Relaxed surfaces of ZrMoO4 (I41/amd)

Miller indices refer to the conventional cell with roughly a = 5.0 Å, c = 9.9 Å. A slab's termination, or an adsorbate's site, needn't be the most stable one. Unless it was free, the lattice is the bulk crystal's, which may come from another functional.

A (112) slab (16 Mo, 64 O and 16 Zr atoms), relaxed in r2SCAN:
96
Lattice="9.3701 0 0 1.3347 9.2836 0 0 0 25.1581" pbc="T T F"
O 3.014 0.562 7.497
O 9.001 1.741 7.53
O 5.687 2.937 7.529
O 2.357 4.056 7.498
O 8.366 5.204 7.497
O 4.983 6.382 7.53
O 1.669 7.579 7.529
O 7.709 8.697 7.498
Zr 5.017 0.972 8.24
Zr 1.667 2.132 8.239
Zr 0.999 5.613 8.24
Zr 7.019 6.774 8.239
Mo 7.697 3.273 8.319
Mo 4.368 4.444 8.318
Mo 3.679 7.915 8.319
Mo 9.72 9.086 8.318
O 0.992 0.167 8.994
O 7.056 1.366 8.988
O 3.697 2.543 9.023
O 9.671 3.663 9.023
O 6.344 4.809 8.994
O 3.038 6.008 8.988
O 9.049 7.185 9.023
O 5.654 8.305 9.023
O 4.985 0.956 10.397
O 1.684 2.16 10.396
O 7.725 3.296 10.38
O 4.334 4.422 10.378
O 0.967 5.598 10.397
O 7.037 6.801 10.396
O 3.707 7.937 10.38
O 9.686 9.063 10.378
Zr 1.002 0.213 11.133
Zr 7.006 1.358 11.129
Mo 3.678 2.511 11.112
Mo 9.709 3.673 11.113
Zr 6.355 4.855 11.133
Zr 2.988 6 11.129
Mo 9.031 7.153 11.112
Mo 5.691 8.315 11.113
O 3.039 0.587 11.82
O 2.332 4.036 11.824
O 8.391 5.229 11.82
O 7.685 8.678 11.824
O 9.042 1.766 11.857
O 5.66 2.898 11.855
O 5.025 6.408 11.857
O 1.642 7.54 11.855
O 0.975 0.186 13.338
O 7.034 1.379 13.334
O 3.707 2.517 13.303
O 9.694 3.649 13.301
O 6.328 4.828 13.338
O 3.017 6.021 13.334
O 9.059 7.159 13.303
O 5.677 8.291 13.301
Zr 3.012 0.56 14.025
Mo 9.028 1.742 14.045
Mo 5.688 2.904 14.046
Zr 2.361 4.057 14.029
Zr 8.364 5.202 14.025
Mo 5.01 6.384 14.045
Mo 1.67 7.546 14.046
Zr 7.713 8.698 14.029
O 5.033 0.993 14.78
O 1.642 2.119 14.778
O 7.682 3.255 14.762
O 4.382 4.459 14.761
O 1.015 5.635 14.78
O 6.994 6.761 14.778
O 3.664 7.897 14.762
O 9.734 9.101 14.761
O 9.065 1.752 16.136
O 5.67 2.872 16.135
O 5.048 6.394 16.136
O 1.652 7.514 16.135
O 3.022 0.606 16.164
O 2.31 4.048 16.17
O 8.375 5.248 16.164
O 7.663 8.69 16.17
Mo 4.999 0.971 16.84
Mo 1.67 2.142 16.839
Mo 0.981 5.613 16.84
Mo 7.022 6.783 16.839
Zr 7.7 3.283 16.919
Zr 4.35 4.443 16.918
Zr 3.682 7.925 16.919
Zr 9.702 9.085 16.918
O 3.68 2.478 17.629
O 9.736 3.674 17.628
O 9.032 7.12 17.629
O 5.718 8.316 17.628
O 1.001 0.211 17.661
O 7.01 1.359 17.66
O 6.353 4.853 17.661
O 2.992 6.001 17.66

A (111) slab (28 Mo, 112 O and 28 Zr atoms), relaxed in r2SCAN:
168
Lattice="11.2102 0 0 -4.4902 13.4393 0 0 0 26.7302" pbc="T T F"
O 9.366 0.189 7.429
O 8.124 3.753 7.429
O 7.121 6.908 7.429
O 5.879 10.472 7.429
Zr 7.577 1.554 8.01
Mo 6.593 5.027 7.99
Zr 5.332 8.274 8.01
Mo 4.348 11.746 7.99
O 4.745 6.27 8.09
O 2.5 12.989 8.09
O 5.883 2.826 8.19
O 3.638 9.546 8.19
O 0.173 2.853 8.278
O -2.072 9.573 8.278
O -0.925 6.264 8.377
O -3.17 12.984 8.377
Zr 9.757 4.147 8.77
Zr 7.512 10.867 8.77
Mo 10.812 0.789 8.852
Mo 8.567 7.508 8.852
O 3.318 1.905 9.016
O 1.073 8.625 9.016
O 9.166 2.067 9.136
O 2.13 5.458 9.141
O 6.921 8.787 9.136
O -0.115 12.178 9.141
O 8.084 5.526 9.223
O 5.839 12.246 9.223
Mo 2.843 0.069 9.658
Zr 1.784 3.34 9.66
Mo 0.598 6.789 9.658
Zr -0.461 10.06 9.66
O 5.805 4.76 9.78
O 3.56 11.479 9.78
O 6.951 1.332 9.929
O 4.706 8.052 9.929
O 1.118 1.335 10.122
Mo 5.136 2.609 10.055
Zr 3.912 5.954 10.075
O -1.127 8.054 10.122
Mo 2.891 9.329 10.055
Zr 1.666 12.674 10.075
O 0.027 4.638 10.185
O -2.218 11.357 10.185
O 3.65 3.888 10.51
O 1.405 10.607 10.51
O 10.046 0.612 10.841
O 4.692 0.732 10.784
O 8.954 3.829 10.817
O 7.801 7.331 10.841
O 2.447 7.451 10.784
O 6.709 10.549 10.817
Mo 8.465 1.882 11.232
Mo 6.22 8.601 11.232
Zr 7.306 5.171 11.271
Zr 5.061 11.89 11.271
O 6.549 3.15 11.576
O 0.178 6.611 11.626
O 4.304 9.87 11.576
O -2.067 13.331 11.626
O 1.393 3.238 11.744
O 5.555 6.469 11.682
O -0.852 9.957 11.744
O 3.31 13.188 11.682
Mo -0.505 4.506 12.116
Mo -2.75 11.226 12.116
Zr 0.632 1.133 12.166
Zr -1.613 7.852 12.166
O 3.268 5.614 12.446
O 9.123 5.774 12.431
O 1.023 12.334 12.446
O 6.877 12.494 12.431
O 10.261 2.538 12.489
O 8.016 9.258 12.489
O 4.278 2.481 12.739
O 2.033 9.2 12.739
Zr 4.022 0.39 12.99
Zr 1.777 7.109 12.99
Mo 2.813 3.774 13.132
Mo 0.568 10.493 13.132
O 7.965 1.783 13.175
O 5.72 8.503 13.175
O 6.873 5.018 13.318
O 4.628 11.738 13.318
O 0.977 5.061 13.412
O -1.268 11.781 13.412
O 2.131 1.576 13.555
Mo 5.037 6.305 13.598
O -0.115 8.296 13.555
Mo 2.792 13.025 13.598
Zr 6.073 2.97 13.74
Zr 3.828 9.69 13.74
O 5.817 0.879 13.992
O 3.572 7.598 13.992
O -0.166 0.821 14.241
O -2.411 7.541 14.241
O -1.272 4.305 14.299
O 4.582 4.465 14.284
O -3.517 11.024 14.299
O 2.337 11.185 14.284
Zr 9.463 2.227 14.564
Mo 8.355 5.573 14.614
Zr 7.218 8.946 14.564
Mo 6.11 12.293 14.614
O 8.703 0.122 14.987
O 2.295 3.611 15.048
O 6.458 6.842 14.987
O 0.05 10.33 15.048
O 7.672 3.468 15.105
O 5.427 10.187 15.105
O 3.547 0.209 15.155
O 1.302 6.929 15.155
Mo 1.631 1.478 15.498
Zr 0.544 4.908 15.459
Mo -0.614 8.197 15.498
Zr -1.701 11.628 15.459
O 5.403 2.628 15.946
O 0.049 2.748 15.889
O -1.104 6.25 15.913
O 3.158 9.347 15.946
O -2.196 9.468 15.889
O -3.349 12.97 15.913
O 4.2 6.191 16.22
O 1.955 12.911 16.22
O 7.823 5.441 16.546
O 5.578 12.161 16.546
O 8.978 2.025 16.609
O 6.732 8.744 16.609
Mo 4.959 0.751 16.676
Zr 3.939 4.125 16.655
Mo 2.714 7.47 16.676
Zr 1.694 10.845 16.655
O 3.145 2.027 16.801
O 0.9 8.747 16.801
O 2.045 5.32 16.951
O -0.2 12.039 16.951
Zr 8.311 0.019 17.07
Mo 7.252 3.29 17.072
Zr 6.066 6.739 17.07
Mo 5.007 10.01 17.072
O -0.234 4.553 17.507
O -2.479 11.273 17.507
O 0.929 1.292 17.594
O 5.72 4.621 17.59
O -1.316 8.012 17.594
O 3.475 11.341 17.59
O 6.777 1.454 17.715
O 4.532 8.174 17.715
Mo -0.717 2.571 17.878
Mo -2.962 9.29 17.878
Zr -1.906 5.932 17.96
Zr -4.152 12.652 17.96
O 8.775 3.815 18.353
O 6.53 10.535 18.353
O 4.212 0.533 18.54
O 9.922 0.506 18.453
O 7.677 7.226 18.453
O 1.967 7.253 18.54
O 3.105 3.81 18.64
O 0.86 10.529 18.64
Zr 2.519 1.805 18.72
Mo 1.257 5.052 18.74
Zr 0.274 8.525 18.72
Mo -0.988 11.772 18.74
O 0.729 3.171 19.301
O -0.274 6.327 19.301
O -1.516 9.891 19.301
O -2.519 13.046 19.301

A (213) slab (12 Mo, 48 O and 12 Zr atoms), relaxed in r2SCAN:
72
Lattice="6.1343 0 0 2.039 11.0166 0 0 0 26.2203" pbc="T T F"
O 1.516 1.642 7.503
O 5.217 9.041 7.854
O 4.628 3.234 8.011
Mo 4.351 10.693 8.056
O 2.437 10.479 8.295
Zr 5.747 1.438 8.426
O 1.545 4.855 8.488
O 3.7 0.907 8.729
Zr 2.603 3.036 8.691
O 4.523 6.412 8.824
Mo 5.593 4.683 9.293
O 1.567 8.097 9.264
O 6.651 2.83 9.564
Mo 2.524 6.293 9.699
Zr 5.553 8.055 9.66
O 3.602 4.488 9.948
O 4.473 10.068 9.941
O 6.585 6.195 10.289
O 5.651 0.659 10.38
Zr 2.384 9.585 10.41
O 2.62 2.292 10.668
O 3.627 7.823 10.77
Mo 3.591 0.437 11.052
O 6.538 9.532 11.148
O 5.648 4.131 11.276
Mo 0.548 2.156 11.541
O 2.508 5.847 11.685
O 1.604 0.412 11.817
Zr 3.577 3.874 11.964
O 4.633 2.003 12.135
O 5.632 7.478 12.292
Zr 6.632 5.677 12.442
O 1.577 3.623 12.597
O 2.477 9.181 12.558
Mo 3.606 7.367 12.892
O 5.738 10.886 13.044
O 4.48 5.441 13.177
Mo 6.612 8.96 13.328
O 0.468 1.687 13.623
O 1.607 7.147 13.663
Zr 3.586 10.65 13.778
O 4.586 8.849 13.928
O 3.546 3.308 14.085
Zr 4.602 1.437 14.256
O 6.575 4.899 14.403
O 7.711 10.48 14.535
Mo 1.497 3.155 14.679
O 2.531 1.18 14.944
O 3.681 6.796 15.072
Mo 4.588 4.874 15.169
O 6.591 8.505 15.451
O 5.559 3.019 15.552
O 2.528 4.652 15.84
Zr 1.7 6.743 15.81
O 3.633 10.133 15.931
O 4.577 0.823 16.273
O 5.745 6.259 16.279
Mo 7.694 10.034 16.521
Zr 4.666 8.272 16.56
O 1.528 2.481 16.657
Mo 2.586 0.628 16.928
O 2.517 8.231 16.956
O 5.695 9.916 17.396
Zr 5.577 2.275 17.529
O 4.479 4.404 17.491
O 0.499 0.456 17.732
Zr 2.432 3.873 17.794
O 1.647 5.849 17.925
O 3.551 2.077 18.21
Mo 5.868 5.635 18.165
O 5.001 7.287 18.367
O 6.663 3.668 18.717

A (101) slab (16 Mo, 64 O and 16 Zr atoms), relaxed in r2SCAN:
96
Lattice="5.0085 0 0 0 11.1997 0 0 0 32.9361" pbc="T T F"
O 3.67 0.406 7.475
O 3.842 6.006 7.475
Mo 2.706 1.83 8.205
Mo 4.806 7.43 8.205
O 3.915 3.334 8.313
O 3.598 8.934 8.313
O 1.466 3.574 8.491
O 1.038 9.173 8.491
O 1.061 1.09 8.987
Zr 2.794 5.068 8.975
O 1.443 6.689 8.987
Zr 4.718 10.668 8.975
O 3.64 1.251 9.889
Zr 0.205 2.92 9.943
O 3.873 6.851 9.889
Zr 2.299 8.52 9.943
O 3.862 4.419 10.681
O 3.651 10.019 10.681
O 1.34 4.627 10.871
O 1.164 10.226 10.871
Mo 2.543 0.519 11.504
Mo 4.97 6.119 11.504
O 1.219 2.091 11.625
O 1.285 7.691 11.625
O 3.61 2.254 12.176
O 3.902 7.854 12.176
Mo 2.467 3.884 12.399
Mo 0.037 9.484 12.399
O 3.698 5.453 12.926
O 3.814 11.053 12.926
O 1.313 0.07 13.169
O 1.191 5.67 13.169
Zr 4.996 1.689 13.613
Zr 2.517 7.288 13.613
O 1.313 3.276 13.963
O 1.191 8.876 13.963
O 3.779 3.387 14.422
O 3.733 8.987 14.422
Zr 0.001 5.014 14.786
Zr 2.503 10.614 14.786
O 3.753 1.046 15.217
O 3.76 6.645 15.217
O 1.238 1.203 15.489
O 1.266 6.802 15.489
Mo 2.529 2.77 15.909
Mo 4.984 8.37 15.909
O 1.288 4.372 16.298
O 1.216 9.972 16.298
O 3.72 4.575 16.638
O 3.793 10.175 16.638
Mo 0.024 0.577 17.027
Mo 2.48 6.177 17.027
O 3.742 2.144 17.447
O 3.77 7.744 17.447
O 1.249 2.301 17.719
O 1.256 7.901 17.719
Zr 5.008 3.933 18.15
Zr 2.505 9.532 18.15
O 1.229 5.56 18.514
O 1.275 11.16 18.514
O 3.817 0.071 18.973
O 3.696 5.671 18.973
Zr 2.491 1.658 19.323
Zr 0.013 7.258 19.323
O 3.818 3.277 19.767
O 3.695 8.877 19.767
O 1.31 3.494 20.01
O 1.194 9.094 20.01
Mo 2.541 5.063 20.537
Mo 4.971 10.663 20.537
O 1.106 1.093 20.761
O 1.398 6.693 20.761
O 3.723 1.256 21.311
O 3.789 6.856 21.311
Mo 0.038 2.828 21.432
Mo 2.466 8.428 21.432
O 3.669 4.32 22.065
O 3.844 9.92 22.065
O 1.146 4.528 22.255
O 1.358 10.128 22.255
Zr 2.709 0.427 22.993
O 1.136 2.096 23.047
Zr 4.804 6.027 22.993
O 1.369 7.696 23.047
O 3.566 2.257 23.95
O 3.947 7.857 23.95
Zr 2.214 3.878 23.961
Zr 0.29 9.478 23.961
O 3.542 5.373 24.445
O 3.971 10.973 24.445
O 1.411 0.013 24.623
O 1.094 5.612 24.623
Mo 0.202 1.517 24.731
Mo 2.302 7.117 24.731
O 1.166 2.941 25.461
O 1.338 8.541 25.461
